Relaxed crystal structures

Ta3Nb3Sn2 (R32), relaxed in r2SCAN:
{"group": "R32", "cell": {"a": 7.491, "c": 9.186}, "sites": [["Ta", "9d", 0.7517, 0, 0], ["Nb", "9e", 0.251, 0, 0.5], ["Sn", "6c", 0, 0, 0.2514]]}
